Relaxed point defects in DyNiB4 (I4/mmm)

Each is one defect in a periodic cell, named by the atoms that it adds and removes. Nearby atoms may have rearranged, and its site needn't be the most stable one. Unless it was free, the lattice is the bulk crystal's, which may come from another functional.

One interstitial H atom (B16Dy4HNi4), relaxed in r2SCAN with the lattice free:
25
Lattice="3.7597 3.7597 -4.2613 3.7597 3.7597 4.2613 3.7597 -3.7597 4.2613" pbc="T T T"
B 5.717 1.761 -1.268
Ni 1.693 -0.002 0.037
Ni 5.748 -0.002 0.037
H 7.48 -0.002 0.037
B 2.882 1.69 0.037
B 4.559 1.69 0.037
Ni 7.48 1.73 0.037
B 5.788 2.919 0.037
B 5.788 4.596 0.037
Ni 7.48 5.785 0.037
B 5.717 1.761 1.341
Dy 3.721 -0.002 2.167
Dy 7.48 3.757 2.167
Dy 7.48 -0.002 2.587
B 5.483 -1.999 2.993
B 5.483 1.995 2.993
B 9.477 1.995 2.993
B 5.413 -0.84 4.298
B 5.413 0.836 4.298
B 6.642 2.065 4.298
B 8.318 2.065 4.298
B 5.483 -1.999 5.602
B 5.483 1.995 5.602
B 9.477 1.995 5.602
Dy 7.48 -0.002 6.009
